Relaxed structures: HfTaPd6

One point defect at a time was put into HfTaPd6: Pd-on-Hf antisite; C interstitial. The perfect cell has 32 atoms. Its lattice was held, and the atoms relaxed.

HfTaPd6 (P63/mmc), relaxed in r2SCAN+D3(BJ):
{"group": "P6_3/mmc", "cell": {"a": 5.535, "c": 9.202}, "sites": [["Hf", "2d", "1/3", "2/3", 0.75], ["Pd", "6g", 0, 0.5, 0], ["Pd", "6h", 0.1656, 0.3313, 0.25], ["Ta", "2a", 0, 0, 0]]}

A neutral Pd-on-Hf antisite in HfTaPd6 (P63/mmc), 32-atom cell, relaxed in r2SCAN:
{"group": "P-6m2", "cell": {"a": 5.562, "c": 18.502}, "sites": [["Hf", "1b", 0, 0, 0.5], ["Hf", "2h", "1/3", "2/3", 0.2444], ["Pd", "1a", 0, 0, 0], ["Pd", "3j", 0.0006, 0.5003, 0], ["Pd", "3k", 0.5009, 0.0018, 0.5], ["Pd", "6n", 0.1665, 0.333, 0.1257], ["Pd", "6n", 0.1669, 0.3339, 0.3743], ["Pd", "6n", 0.3342, 0.1671, 0.25], ["Ta", "2i", "2/3", "1/3", 0.1197], ["Ta", "2i", "2/3", "1/3", 0.3737]]}

A neutral Pd-on-Hf antisite in HfTaPd6 (P63/mmc), 32-atom cell, relaxed in PBEsol:
{"group": "P-6m2", "cell": {"a": 5.53, "c": 18.383}, "sites": [["Hf", "1b", 0, 0, 0.5], ["Hf", "2h", "1/3", "2/3", 0.2447], ["Pd", "1a", 0, 0, 0], ["Pd", "3j", 0.0015, 0.5007, 0], ["Pd", "3k", 0.5006, 0.0012, 0.5], ["Pd", "6n", 0.1665, 0.333, 0.1255], ["Pd", "6n", 0.1669, 0.3338, 0.3743], ["Pd", "6n", 0.3336, 0.1668, 0.2499], ["Ta", "2i", "2/3", "1/3", 0.1199], ["Ta", "2i", "2/3", "1/3", 0.3736]]}

A neutral Pd-on-Hf antisite in HfTaPd6 (P63/mmc), 32-atom cell, relaxed in r2SCAN+D3(BJ):
{"group": "P-6m2", "cell": {"a": 5.535, "c": 18.404}, "sites": [["Hf", "1b", 0, 0, 0.5], ["Hf", "2h", "1/3", "2/3", 0.2445], ["Pd", "1a", 0, 0, 0], ["Pd", "3j", 0.0009, 0.5004, 0], ["Pd", "3k", 0.5008, 0.0015, 0.5], ["Pd", "6n", 0.1665, 0.333, 0.1255], ["Pd", "6n", 0.1669, 0.3339, 0.3742], ["Pd", "6n", 0.334, 0.167, 0.2499], ["Ta", "2i", "2/3", "1/3", 0.1199], ["Ta", "2i", "2/3", "1/3", 0.3737]]}

A neutral C interstitial in HfTaPd6 (P63/mmc), 32-atom cell, relaxed in r2SCAN:
33
Lattice="5.5623 0 0 -2.7812 4.8171 0 0 0 18.5025" pbc="T T T"
Pd 4.211 0.806 2.186
Pd 2.846 3.171 2.186
Pd 1.405 0.763 2.293
Hf -0.023 3.149 2.283
C 1.535 4.049 3.548
Pd 1.32 2.294 4.748
Pd 4.118 2.329 4.684
Pd -0.092 4.74 4.748
Ta -2.707 4.811 4.852
Hf 2.75 1.539 6.985
Pd -0.031 1.557 7.072
Pd -1.406 3.939 7.072
Pd 1.391 3.966 7.06
Pd 4.153 2.349 9.334
Pd 1.382 2.351 9.327
Pd -0.012 4.765 9.327
Ta 2.765 4.759 9.335
Pd 1.375 0.745 11.615
Pd 4.175 0.744 11.615
Hf -0.007 3.159 11.607
Pd 2.774 3.171 11.615
Pd 1.392 2.361 13.9
Pd 4.172 2.36 13.897
Pd 0.001 4.769 13.9
Ta 2.781 4.768 13.896
Pd 0.008 1.55 16.176
Hf 2.783 1.558 16.193
Pd -1.393 3.976 16.176
Pd 1.41 3.977 16.188
Pd 4.169 2.358 18.438
Pd 1.388 2.359 18.477
Ta -2.741 4.792 18.463
Pd -0.002 4.767 18.477

A neutral C interstitial in HfTaPd6 (P63/mmc), 32-atom cell, relaxed in PBEsol:
33
Lattice="5.5305 0 0 -2.7652 4.7895 0 0 0 18.383" pbc="T T T"
Pd 4.165 0.79 2.184
Pd 2.809 3.14 2.184
Pd 1.381 0.749 2.282
Hf -0.041 3.121 2.268
C 1.52 4.022 3.526
Pd 1.331 2.295 4.709
Pd 4.11 2.325 4.653
Pd -0.07 4.723 4.709
Ta 0.089 0.003 4.812
Hf 2.747 1.538 6.945
Pd -0.017 1.557 7.019
Pd -1.384 3.924 7.019
Pd 1.393 3.949 7.012
Pd 1.381 2.342 9.266
Pd 4.137 2.34 9.271
Pd -0.004 4.742 9.266
Ta 2.758 4.737 9.271
Pd 1.372 0.744 11.538
Pd 4.152 0.743 11.54
Hf -0.004 3.142 11.532
Pd 2.761 3.152 11.54
Pd 1.381 2.346 13.81
Pd 4.146 2.345 13.808
Pd -0.001 4.74 13.81
Ta 2.763 4.74 13.807
Pd 0 1.539 16.074
Hf 2.76 1.545 16.088
Pd -1.39 3.947 16.074
Pd 1.392 3.948 16.084
Pd 4.135 2.339 18.325
Ta -2.74 4.756 18.347
Pd 1.371 2.34 18.36
Pd -0.011 4.734 18.36

A neutral C interstitial in HfTaPd6 (P63/mmc), 32-atom cell, relaxed in r2SCAN+D3(BJ):
33
Lattice="5.5347 0 0 -2.7674 4.7932 0 0 0 18.4045" pbc="T T T"
Pd 4.185 0.802 2.177
Pd 2.829 3.151 2.177
Pd 1.396 0.758 2.287
Hf -0.028 3.131 2.269
C 1.524 4.027 3.528
Pd 1.317 2.285 4.723
Pd 4.1 2.319 4.655
Pd -0.088 4.719 4.723
Ta -2.691 4.789 4.824
Hf 2.74 1.533 6.95
Pd -0.029 1.552 7.033
Pd -1.396 3.92 7.033
Pd 1.385 3.947 7.02
Pd 1.376 2.341 9.277
Pd 4.134 2.338 9.285
Pd -0.01 4.742 9.277
Ta 2.754 4.737 9.284
Hf -0.006 3.143 11.545
Pd 1.371 0.743 11.553
Pd 4.154 0.742 11.554
Pd 2.761 3.154 11.554
Pd 1.385 2.349 13.826
Pd 4.151 2.348 13.823
Pd 0.001 4.745 13.826
Ta 2.767 4.745 13.823
Pd 0.006 1.543 16.091
Hf 2.767 1.549 16.106
Pd -1.386 3.955 16.091
Pd 1.4 3.955 16.103
Pd 4.147 2.346 18.34
Pd 1.38 2.347 18.38
Pd -0.003 4.742 18.38
Ta -2.731 4.766 18.367
